Relaxed structures from a DFT study of these cases:
- an O vacancy with added N near the interface of amorphous Al2O3 on amorphous InGaZn4O7
- an O vacancy near the interface of amorphous Al2O3 on amorphous InGaZn4O7

They can include metastable forms and reference structures, such as a clean host or a free molecule. Learned potentials proposed many of the starting structures, and made any amorphous part.

A periodic cell (Al52Ga11In11NO154Zn44, net moment 1 μB), relaxed in r2SCAN:
273
Lattice="11 0 0 0 11 0 0 0 25.5228" pbc="T T T"
Zn 3.599 4.452 0.016
Al 3.693 1.416 0.119
O 5.616 4.031 0.157
O 8.439 7.651 0.152
O 2.342 0.347 0.304
Al 10.726 4.352 0.364
Zn 2.167 7.014 0.39
Zn 5.091 8.618 0.398
Ga 6.694 0.494 0.52
In 7.338 5.694 0.544
O 7.016 9.715 0.597
O 3.213 8.805 0.81
Zn 10.187 7.237 0.9
O 2.989 5.631 1.405
Zn 8.644 2.274 1.489
O 6.012 7.15 1.47
O 10.431 1.523 1.817
O 4.046 1.97 1.758
O 6.912 1.35 2.139
O 7.77 3.981 2.134
O 0.867 7.524 2.092
In 7.749 8.41 2.123
O 10.922 4.385 2.15
In 5.744 3.196 2.341
Zn 4.43 6.503 2.409
O 8.987 6.668 2.544
Zn 1.401 5.625 2.607
Zn 2.368 8.877 2.648
Zn 10.735 10.891 2.795
O 9.543 9.373 2.946
Ga 3.059 0.93 2.994
O 1.681 10.638 3.106
Zn 0.353 2.689 3.174
O 4.863 4.869 3.348
In 9.017 4.826 3.635
Zn 10.517 7.723 3.63
O 3.791 7.889 3.646
O 6.956 9.53 3.657
Zn 6.325 0.583 3.845
O 2.185 2.387 3.809
O 4.417 10.968 3.786
O 5.499 2.488 4.421
O 1.978 5.429 4.47
Zn 5.263 8.94 4.454
Ga 8.666 10.003 4.595
O 10.23 3.335 4.714
In 3.444 3.795 4.697
O 10.302 0.148 4.806
Zn 5.738 5.751 4.856
O 0.953 8.35 4.882
O 9.985 6.252 5.098
Zn 2.625 7.26 5.111
O 7.583 5.024 5.237
Zn 1.054 10.317 5.215
O 7.676 0.413 5.344
O 6.372 7.375 5.598
Zn 4.323 0.544 5.667
In 0.405 4.787 5.779
O 8.969 8.599 5.752
Zn 9.467 1.571 5.905
Ga 8.151 6.841 5.931
O 4.665 4.647 6.111
O 2.483 0.238 6.188
In 6.485 3.237 6.181
O 5.06 9.762 6.204
O 1.88 3.558 6.668
In 10.773 7.928 6.65
O 3.301 7.71 6.851
Zn 6.655 10.793 6.907
O 5.426 1.452 7.044
Zn 1.559 1.631 7.04
O 8.231 2.458 7.13
Zn 5.395 8.158 7.263
Zn 2.877 9.596 7.391
O 0.623 6.144 7.456
O 0.811 9.498 7.458
O 10.741 1.485 7.593
O 8.782 6.906 7.746
Zn 4.712 5.108 7.992
O 6.288 4.035 8.206
Zn 2.389 6.785 8.246
O 6.774 9.589 8.414
Zn 9.732 2.865 8.536
Ga 2.011 3.825 8.532
Zn 4.262 1.172 8.57
O 5.62 6.749 8.551
Zn 0.081 10.838 8.63
Zn 7.013 2.333 8.775
O 2.597 2.109 8.902
Zn 7.324 5.624 8.869
O 3.882 10.288 8.927
Zn 10.277 5.718 8.956
O 3.15 5.112 9.143
In 8.368 8.507 9.187
O 8.821 4.47 9.332
O 0.427 3.994 9.417
O 9.544 10.147 9.681
O 5.712 1.388 9.932
O 2.38 7.723 9.869
O 8.579 2.041 10.057
Zn 5.71 10.219 10.065
O 10.438 7.155 10.249
O 1.187 10.97 10.252
O 7.54 7.065 10.436
Zn 5.531 7.276 10.405
In 2.863 9.607 10.69
Ga 8.58 0.374 10.811
In 2.159 1.698 10.986
Ga 8.436 3.677 11.093
Ga 1.081 7.269 11.056
Zn 3.473 5.111 11.227
O 6.613 3.91 11.325
O 4.782 8.841 11.255
O 7.21 10.327 11.315
Ga 5.425 2.475 11.378
Zn 0.422 4.395 11.375
Zn 10.806 10 11.406
O 3.723 3.188 11.53
Zn 8.991 6.948 11.747
O 3.495 0.311 11.817
O 9.616 4.936 11.83
O 4.942 6.139 11.949
O 1.703 5.772 12.038
O 1.199 8.818 12.042
O 9.786 0.43 12.182
O 0.734 2.663 12.164
O 9.403 8.655 12.643
Zn 6.478 5.303 12.755
O 8.45 2.638 12.861
Zn 4.737 7.842 12.987
Zn 7.742 9.583 13.015
O 5.644 1.62 13.114
Ga 10.183 1.992 13.133
Al 4.13 0.53 13.417
O 8.004 6.233 13.597
Zn 0.014 8.594 13.684
Zn 9.663 5.273 13.782
O 3.002 7.531 13.864
Zn 4.303 3.274 14.02
Al 1.989 6.072 14.006
Ga 7.11 2.427 14.098
Zn 1.576 2.674 14.144
O 6.345 8.325 14.102
O 2.711 4.427 14.206
O 0.2 6.669 14.196
O 3.205 1.662 14.293
O 6.181 4.077 14.313
O 4.228 9.978 14.335
O 0.206 1.236 14.411
O 10.5 3.71 14.384
O 7.206 10.646 14.592
O 1.238 9.62 14.839
Al 2.857 8.91 14.939
Al 7.577 7.309 14.96
Al 5.793 9.762 15.249
Al 0.362 10.992 15.557
O 7.793 1.899 15.748
O 9.062 7.807 15.826
O 9.702 10.414 15.946
Al 8.125 0.191 15.965
Al 5.881 4.781 16.037
O 4.332 5.703 15.979
O 1.79 6.006 15.955
Al 0.151 6.716 16.026
O 4.581 3.26 16.127
Al 10.736 3.766 16.103
Al 2.945 4.445 16.115
O 1.476 3.254 16.24
O 6.812 6.378 16.221
O 5.315 0.164 16.547
O 10.084 5.41 16.571
O 3.176 8.388 16.584
O 6.398 8.917 16.698
O 7.38 4.157 16.972
Al 9.72 8.96 16.964
O 0.881 0.536 17.068
Al 4.824 1.798 17.075
O 0.32 8.185 17.058
O 9.831 2.86 17.246
Al 3.506 6.502 17.383
Al 1.597 2.002 17.518
Al 7.939 2.528 17.521
Al 8.523 5.381 17.523
O 7.725 0.059 17.718
Al 6.402 7.469 17.789
Al 1.906 8.628 17.833
O 3.273 1.551 17.912
O 3.046 4.736 17.9
Al 6.074 10.264 17.976
O 6.141 2.348 18.188
O 5.017 6.541 18.413
O 7.774 6.625 18.555
O 2.429 7.182 18.627
O 9.443 9.443 18.655
O 2.245 10.029 18.801
O 1.072 2.954 18.91
O 8.762 1.921 19.115
Al 10.174 3.089 19.1
O 9.157 4.598 19.088
O 5.92 8.83 19.063
Al 8.924 0.155 19.24
Al 3.334 0.351 19.211
O 5.09 0.152 19.325
Al 2.473 4.194 19.444
Al 5.72 3.123 19.699
O 6.429 4.719 20.048
O 0.71 8.402 20.044
O 3.917 3.151 20.074
O 1.122 5.293 20.077
Al 8.167 5.656 20.138
Al 5.153 5.949 20.074
Al 9.987 8.531 20.054
O 10.684 0.244 20.249
Al 2.004 6.968 20.335
Al 1.213 10.117 20.378
O 9.31 7.03 20.472
Al 4.971 8.683 20.562
O 7.743 10.805 20.564
O 2.45 0.446 20.737
O 3.529 5.63 20.656
Al 6.093 0.367 20.875
O 10.523 3.029 20.947
O 3.237 8.396 20.985
O 5.876 2.097 21.13
O 5.779 7.194 21.177
Al 0.571 4.354 21.43
Al 10.745 1.419 21.647
O 9.549 9.214 21.652
O 5.273 10.005 21.675
Al 4.207 2.659 21.814
O 8.332 5.578 22.004
O 2.177 3.745 22.064
O 1.759 6.688 22.165
Al 9.001 7.337 22.198
Al 8.392 10.466 22.242
O 1.058 9.935 22.258
Al 2.375 0.283 22.52
O 9.25 1.113 22.532
Al 3.245 5.398 22.524
O 3.958 1.16 22.736
O 4.675 4.119 22.773
Al 2.826 8.16 22.768
O 1.093 1.544 22.905
O 10.76 4.843 22.931
O 7.575 8.005 22.947
O 6.838 0.343 22.991
Al 5.889 7.3 23.043
O 4.107 6.936 23.174
Al 8.957 4.58 23.264
O 10.376 7.525 23.335
O 7.546 3.378 23.367
Al 10.655 9.351 23.388
Al 5.071 10.61 23.407
Al 7.917 1.659 23.56
O 3.251 9.904 23.555
Al 0.739 6.362 23.679
Al 1.694 3.193 23.785
Al 6.023 4.246 23.904
O 8.952 9.934 23.915
O 2.249 5.102 24.097
O 6.432 5.928 24.083
O 5.737 8.903 24.122
O 1.778 7.968 24.295
Al 7.688 8.871 24.55
O 3.122 2.765 24.747
O 0.407 10.086 24.887
O 5.104 0.488 25.089
O 0.43 2.975 25.072
N 9.031 4.709 25.148
Al 2.166 9.693 25.088
O 8.046 1.504 25.29
O 0.271 5.98 25.431
Zn 0.435 1.007 25.517

A periodic cell (Al52Ga11In11NO154Zn44, charge -1), relaxed in r2SCAN:
273
Lattice="11 0 0 0 11 0 0 0 25.5228" pbc="T T T"
Al 3.642 1.329 0.054
Zn 3.346 4.344 0.197
O 8.599 7.755 0.234
Zn 0.61 1.374 0.274
O 5.323 3.945 0.3
Zn 5.111 8.628 0.366
Zn 2.201 7.001 0.458
Zn 10.543 7.907 0.455
Ga 6.689 0.513 0.561
O 6.992 9.716 0.57
O 3.231 8.868 0.795
Zn 8.795 2.845 0.936
In 7.748 5.794 0.892
O 6.038 7.149 1.388
O 2.903 5.62 1.535
O 3.835 1.896 1.711
O 10.439 1.657 1.793
O 6.708 1.357 2.144
O 0.849 7.632 2.075
In 7.727 8.49 2.149
O 7.703 4.003 2.206
In 5.683 3.191 2.333
Zn 4.471 6.503 2.374
O 10.738 4.508 2.511
Zn 1.229 5.664 2.604
Zn 2.354 8.918 2.636
O 8.662 6.67 2.736
Zn 10.608 10.999 2.756
O 9.518 9.406 2.966
O 1.609 10.696 3.014
Ga 2.998 0.971 3.076
Zn 0.291 2.798 3.25
O 4.855 4.891 3.362
Zn 10.444 7.688 3.528
O 3.79 7.912 3.608
In 8.985 4.777 3.739
O 6.922 9.595 3.682
O 4.334 10.974 3.842
Zn 6.264 0.611 3.861
O 2.127 2.414 3.903
O 5.403 2.509 4.445
O 1.956 5.479 4.502
Zn 5.237 8.956 4.458
Ga 8.639 10.041 4.629
In 3.417 3.852 4.706
O 10.269 0.184 4.792
O 0.927 8.397 4.834
O 10.188 3.29 4.932
Zn 5.752 5.751 4.855
O 9.957 6.332 5.133
Zn 2.61 7.291 5.076
Zn 1.042 10.358 5.065
O 7.565 5.007 5.335
O 7.645 0.463 5.357
O 6.357 7.392 5.585
Zn 4.263 0.537 5.713
In 0.393 4.818 5.789
O 8.917 8.674 5.842
Zn 9.433 1.614 5.925
Ga 8.136 6.875 5.931
O 4.652 4.681 6.13
O 2.396 0.207 6.188
In 6.429 3.239 6.213
O 5.054 9.771 6.216
In 10.774 7.959 6.589
O 1.869 3.569 6.691
O 3.265 7.72 6.841
Zn 6.636 10.82 6.913
Zn 1.497 1.656 6.984
O 5.366 1.461 7.06
O 8.161 2.427 7.193
Zn 5.341 8.158 7.245
Zn 2.799 9.591 7.408
O 0.592 6.167 7.463
O 10.71 1.469 7.625
O 0.796 9.397 7.61
O 8.719 6.886 7.764
Zn 4.681 5.136 8.002
Zn 2.343 6.809 8.247
O 6.24 4.041 8.255
O 6.759 9.646 8.442
Zn 9.695 2.861 8.543
Ga 1.992 3.822 8.544
O 5.601 6.777 8.549
Zn 4.221 1.167 8.586
Zn 0.061 10.83 8.646
Zn 6.978 2.333 8.807
Zn 7.309 5.63 8.843
O 2.569 2.109 8.929
Zn 10.255 5.729 8.942
O 3.848 10.282 8.925
In 8.342 8.515 9.137
O 3.122 5.117 9.157
O 8.804 4.475 9.345
O 0.406 4.001 9.426
O 9.518 10.135 9.71
O 5.677 1.388 9.949
O 2.422 7.686 9.91
O 8.565 2.043 10.088
Zn 5.701 10.233 10.08
O 10.454 7.132 10.27
O 1.168 10.963 10.278
O 7.534 7.091 10.435
Zn 5.527 7.291 10.402
In 2.848 9.606 10.688
Ga 8.567 0.373 10.829
In 2.144 1.695 10.993
Ga 8.43 3.684 11.098
Ga 1.093 7.254 11.07
Zn 3.471 5.118 11.211
O 4.775 8.854 11.261
Ga 5.413 2.478 11.391
O 6.609 3.902 11.355
Zn 0.41 4.401 11.37
Zn 10.785 9.973 11.405
O 7.175 10.375 11.363
O 3.717 3.196 11.573
Zn 8.993 6.949 11.726
O 3.485 0.314 11.822
O 9.607 4.939 11.842
O 4.942 6.141 11.946
O 1.704 5.759 12.066
O 1.196 8.807 12.052
O 9.781 0.416 12.2
O 0.727 2.667 12.169
O 9.404 8.64 12.658
Zn 6.477 5.311 12.761
O 8.459 2.646 12.881
Zn 4.734 7.843 12.975
Zn 7.746 9.57 13.011
O 5.639 1.62 13.13
Ga 10.185 1.983 13.129
Al 4.124 0.533 13.418
O 8.003 6.228 13.611
Zn 0.019 8.591 13.693
Zn 9.667 5.28 13.789
O 3.009 7.526 13.872
Zn 4.297 3.272 14.007
Al 2 6.066 14.011
Ga 7.111 2.426 14.1
Zn 1.576 2.687 14.143
O 6.339 8.313 14.096
O 2.72 4.427 14.231
O 0.216 6.673 14.222
O 3.197 1.658 14.304
O 6.178 4.072 14.32
O 4.231 9.978 14.323
O 0.205 1.25 14.42
O 10.531 3.73 14.385
O 7.218 10.625 14.593
O 1.248 9.63 14.839
Al 2.864 8.917 14.93
Al 7.569 7.309 14.964
Al 5.793 9.753 15.235
Al 0.372 0.001 15.558
O 7.809 1.885 15.743
O 9.032 7.821 15.848
O 9.721 10.409 15.943
Al 8.14 0.178 15.954
Al 5.888 4.764 16.039
O 4.346 5.692 16.007
O 1.821 6.01 15.98
Al 0.184 6.704 16.044
O 4.58 3.247 16.138
Al 10.755 3.765 16.104
Al 2.961 4.43 16.141
O 6.829 6.359 16.229
O 1.49 3.254 16.255
O 5.332 0.15 16.528
O 10.097 5.412 16.571
O 3.19 8.416 16.578
O 6.362 8.888 16.681
O 7.387 4.141 16.966
Al 9.726 8.961 16.97
O 0.878 0.546 17.072
Al 4.824 1.771 17.065
O 0.325 8.186 17.053
O 9.849 2.852 17.234
Al 3.501 6.487 17.399
Al 1.608 2.004 17.534
Al 7.966 2.522 17.507
Al 8.529 5.374 17.508
O 7.749 0.009 17.703
Al 6.429 7.454 17.785
Al 1.915 8.648 17.802
O 3.278 1.51 17.908
O 3.046 4.729 17.932
Al 6.092 10.238 17.951
O 6.162 2.305 18.161
O 5.019 6.57 18.424
O 7.787 6.598 18.565
O 2.405 7.198 18.608
O 9.483 9.422 18.674
O 2.183 10.029 18.812
O 1.082 2.949 18.926
O 8.779 1.905 19.091
Al 10.194 3.082 19.106
O 9.167 4.573 19.055
O 6.035 8.815 19.062
Al 8.949 0.143 19.234
Al 3.322 0.311 19.214
O 5.079 0.091 19.295
Al 2.481 4.201 19.507
Al 5.732 3.079 19.665
O 3.936 3.095 20.046
O 6.449 4.668 20.021
O 1.098 5.331 20.097
Al 8.187 5.588 20.136
Al 5.193 5.914 20.054
O 0.712 8.409 20.149
Al 9.979 8.482 20.079
O 10.664 0.279 20.274
Al 2.02 6.982 20.318
Al 1.161 10.15 20.411
O 9.337 6.956 20.489
Al 5.076 8.625 20.538
O 7.762 10.808 20.54
O 3.563 5.578 20.593
Al 6.102 0.314 20.828
O 2.462 0.399 20.758
O 3.349 8.339 20.936
O 10.509 3.075 20.953
O 5.899 2.035 21.074
O 5.904 7.135 21.154
Al 0.52 4.412 21.473
O 9.499 9.187 21.64
O 5.329 9.948 21.646
Al 10.719 1.476 21.676
Al 4.262 2.582 21.764
O 2.16 3.779 21.972
O 8.443 5.402 21.992
O 1.9 6.691 22.125
Al 9.1 7.168 22.229
Al 8.414 10.503 22.218
O 0.975 10.045 22.343
O 9.205 1.159 22.537
Al 3.279 5.335 22.466
Al 2.369 0.297 22.55
O 3.988 1.118 22.716
O 4.586 4.046 22.724
Al 3.041 8.086 22.728
O 1.105 1.604 22.863
O 6.84 0.274 22.979
Al 5.995 7.158 23.037
O -0.001 4.895 23.101
O 4.249 6.817 23.113
O 7.711 7.724 23.117
O 10.52 7.511 23.23
O 7.065 3.195 23.421
Al 10.621 9.311 23.352
Al 5.104 10.555 23.378
Al 7.995 4.718 23.517
O 3.297 9.838 23.47
Al 7.831 1.635 23.569
Al 0.949 6.45 23.649
Al 1.749 3.22 23.689
O 8.95 9.909 23.878
O 6.492 5.637 23.968
Al 5.644 4.066 24.114
O 2.372 5.09 24.086
O 5.808 8.814 24.062
O 2.038 7.857 24.249
Al 7.721 8.835 24.572
O 3.124 2.712 24.69
Al 10.616 4.622 24.911
O 0.512 3.132 25.022
Al 2.146 9.57 25.003
O 5.082 0.414 25.079
N 8.846 4.497 25.136
O 0.324 9.509 25.051
O 8.052 1.453 25.286
O 0.338 6.156 25.379
O 2.186 0.324 25.455

A periodic cell (Al52Ga11In11NO154Zn44, charge +2, net moment 1 μB), relaxed in r2SCAN:
273
Lattice="11 0 0 0 11 0 0 0 25.5228" pbc="T T T"
O 2.218 0.266 0.132
Zn 0.35 0.942 0.115
Al 3.604 1.332 0.103
Al 0.119 4.388 0.139
O 5.513 3.75 0.204
O 8.612 7.948 0.233
Zn 3.554 4.134 0.361
Ga 6.664 0.607 0.508
Zn 10.557 8.042 0.492
Zn 5.206 8.812 0.488
O 6.996 9.825 0.6
In 7.731 5.939 0.697
O 3.299 8.768 0.722
O 3.203 5.75 1.275
Zn 8.713 2.33 1.454
O 6.127 7.278 1.474
O 3.938 1.955 1.734
O 10.455 1.517 1.867
O 0.401 4.381 1.87
O 0.81 7.653 1.999
O 6.928 1.405 2.138
O 7.839 4.023 2.063
In 7.804 8.55 2.159
In 5.797 3.23 2.324
Zn 1.532 5.851 2.388
Zn 4.591 6.574 2.409
Zn 2.371 8.852 2.528
O 8.772 6.656 2.606
Zn 10.768 10.943 2.91
O 9.582 9.399 3.038
Ga 3.071 0.953 3.07
Zn 0.442 2.837 3.061
O 1.728 10.636 3.079
O 4.889 4.898 3.344
Zn 10.508 7.664 3.513
O 3.824 7.948 3.596
In 8.887 4.877 3.703
O 6.991 9.637 3.713
O 4.465 0.012 3.82
Zn 6.386 0.647 3.863
O 2.198 2.398 3.883
O 5.593 2.511 4.395
O 2.001 5.535 4.352
Zn 5.265 9.01 4.434
O 10.278 3.512 4.544
In 3.408 3.885 4.664
Ga 8.697 10.014 4.675
O 0.961 8.362 4.832
O 10.336 0.159 4.89
Zn 5.718 5.792 4.891
O 9.93 6.376 5.088
Zn 2.659 7.334 5.068
Zn 1.119 10.306 5.205
O 7.543 5.051 5.327
O 7.722 0.445 5.433
O 6.358 7.428 5.598
Zn 4.349 0.592 5.686
In 0.424 4.902 5.668
O 8.915 8.694 5.936
Zn 9.43 1.466 6.042
Ga 8.132 6.902 5.975
O 4.654 4.643 6.108
O 2.507 0.275 6.179
In 6.483 3.258 6.18
O 5.069 9.792 6.215
O 1.835 3.624 6.617
In 10.791 7.981 6.59
O 3.336 7.752 6.839
Zn 1.539 1.688 6.948
Zn 6.652 10.794 6.947
O 5.445 1.477 7.06
O 8.24 2.508 7.161
Zn 5.386 8.193 7.276
O 0.614 6.196 7.402
O 0.845 9.526 7.433
Zn 2.877 9.638 7.407
O 10.742 1.503 7.597
O 8.715 6.859 7.783
Zn 4.684 5.096 7.989
O 6.282 4.053 8.218
Zn 2.373 6.812 8.208
O 6.715 9.526 8.416
Ga 1.978 3.851 8.485
O 5.608 6.739 8.523
Zn 4.248 1.212 8.578
Zn 9.766 2.899 8.575
Zn 0.096 10.843 8.62
Zn 7.026 2.355 8.791
O 2.567 2.133 8.853
Zn 7.309 5.628 8.877
Zn 10.248 5.746 8.902
O 3.888 10.316 8.94
O 3.118 5.133 9.111
In 8.378 8.497 9.189
O 0.395 4.034 9.374
O 8.797 4.485 9.351
O 9.527 10.165 9.639
O 2.363 7.744 9.834
O 5.721 1.396 9.921
O 8.584 2.049 10.057
Zn 5.686 10.223 10.073
O 10.409 7.173 10.213
O 1.179 10.977 10.244
O 7.511 7.058 10.425
Zn 5.507 7.267 10.39
In 2.845 9.608 10.697
Ga 8.569 0.374 10.791
In 2.161 1.707 10.956
Ga 1.06 7.272 11.015
Ga 8.423 3.679 11.111
Zn 3.453 5.107 11.214
O 4.772 8.834 11.242
O 6.599 3.913 11.318
Zn 0.406 4.402 11.348
O 7.208 10.299 11.281
Ga 5.417 2.476 11.376
Zn 10.794 10.008 11.399
O 3.712 3.187 11.479
Zn 8.971 6.934 11.733
O 3.502 0.317 11.794
O 9.609 4.944 11.822
O 4.931 6.138 11.924
O 1.687 5.778 12.002
O 1.18 8.813 12.015
O 0.719 2.663 12.119
O 9.756 0.418 12.177
O 9.384 8.649 12.614
Zn 6.465 5.305 12.749
O 8.446 2.639 12.855
Zn 4.739 7.829 12.986
Zn 7.733 9.58 13.01
O 5.644 1.617 13.103
Ga 10.182 1.989 13.11
Al 4.126 0.526 13.403
O 7.998 6.227 13.588
Zn 10.994 8.572 13.66
Zn 9.659 5.268 13.776
O 2.997 7.523 13.835
Zn 4.313 3.261 14.03
Al 1.984 6.068 13.977
Ga 7.108 2.425 14.095
Zn 1.577 2.682 14.106
O 6.33 8.303 14.112
O 2.729 4.433 14.175
O 0.197 6.659 14.181
O 3.199 1.663 14.271
O 6.185 4.076 14.307
O 4.22 9.973 14.317
O 0.221 1.226 14.367
O 10.511 3.702 14.353
O 7.194 10.618 14.592
O 1.224 9.591 14.808
Al 2.849 8.901 14.911
Al 7.579 7.3 14.955
Al 5.771 9.746 15.255
Al 0.363 10.978 15.509
O 7.774 1.882 15.747
O 9.058 7.822 15.81
O 1.795 5.993 15.936
O 9.706 10.422 15.937
Al 8.117 0.176 15.957
Al 5.891 4.764 16.034
O 4.357 5.707 15.978
Al 0.156 6.702 16.011
O 4.587 3.249 16.12
Al 10.738 3.762 16.074
Al 2.951 4.453 16.086
O 1.484 3.252 16.204
O 6.869 6.352 16.245
O 5.307 0.147 16.548
O 10.069 5.404 16.539
O 3.188 8.382 16.556
O 6.347 8.891 16.717
Al 9.736 8.962 16.945
O 0.929 0.493 17.013
O 7.369 4.133 16.974
O 0.325 8.167 17.05
Al 4.83 1.785 17.072
O 9.841 2.84 17.208
Al 1.61 1.973 17.448
Al 3.532 6.495 17.385
Al 7.943 2.52 17.515
Al 8.492 5.394 17.484
O 7.716 0.02 17.71
Al 6.414 7.462 17.806
Al 1.92 8.62 17.787
O 3.276 1.553 17.921
O 3.074 4.724 17.878
Al 6.061 10.236 17.981
O 6.129 2.334 18.207
O 5.029 6.546 18.433
O 7.772 6.615 18.58
O 2.442 7.189 18.618
O 9.466 9.426 18.646
O 1.082 2.92 18.844
O 2.213 10.002 18.797
O 9.162 4.581 19.05
O 8.787 1.9 19.085
Al 10.187 3.08 19.052
O 5.944 8.812 19.12
Al 8.917 0.134 19.211
Al 3.31 0.322 19.193
O 5.065 0.131 19.309
Al 2.447 4.106 19.357
Al 5.685 3.13 19.699
O 6.427 4.707 20.047
Al 9.993 8.495 20.038
O 1.2 5.255 20.056
Al 8.191 5.622 20.123
Al 5.21 5.977 20.094
O 0.72 8.363 20.128
O 10.69 0.222 20.248
O 3.872 3.147 20.151
Al 2.036 6.937 20.321
Al 1.196 10.097 20.378
O 9.356 6.978 20.467
O 7.717 10.849 20.534
Al 4.99 8.676 20.623
O 3.594 5.66 20.663
O 2.476 0.365 20.751
Al 6.066 0.374 20.826
O 10.593 3.039 20.885
O 3.25 8.338 21.039
O 5.873 2.099 21.135
O 5.739 7.188 21.317
Al 0.578 4.389 21.422
Al 10.743 1.44 21.596
O 9.451 9.221 21.595
O 5.279 10.034 21.685
Al 4.273 2.632 21.88
O 8.208 5.617 21.99
O 2.153 3.87 22.248
O 1.806 6.564 22.224
Al 8.951 7.352 22.157
Al 8.379 10.56 22.195
O 1.019 9.923 22.309
Al 3.311 5.343 22.406
Al 2.377 0.248 22.525
O 9.234 1.19 22.476
O 3.948 1.138 22.785
O 1.109 1.527 22.812
O 10.649 4.928 22.798
Al 2.759 8.124 22.765
O 4.689 4.116 22.86
O 6.845 0.394 23.031
O 7.608 7.944 23.089
Al 5.933 7.261 23.187
O 10.387 7.573 23.207
Al 8.917 4.705 23.281
Al 10.591 9.354 23.313
O 4.042 6.824 23.39
Al 5.082 10.604 23.415
O 7.594 3.465 23.532
O 3.214 9.818 23.537
Al 7.955 1.719 23.582
Al 0.61 6.332 23.663
Al 1.572 3.075 23.807
O 8.963 10.018 23.852
Al 6.012 4.244 24.092
O 5.728 8.914 24.121
O 6.427 5.923 24.322
O 1.748 7.821 24.33
O 1.586 4.934 24.569
Al 7.716 8.979 24.57
O 2.995 2.717 24.784
O 0.19 2.766 24.937
O 0.283 9.741 25.041
O 5.05 0.446 25.116
N 9.351 5.095 25.1
Al 2.128 9.559 25.078
O 8.094 1.504 25.302
O 10.532 6.087 25.279
Zn 3.132 6.856 25.276
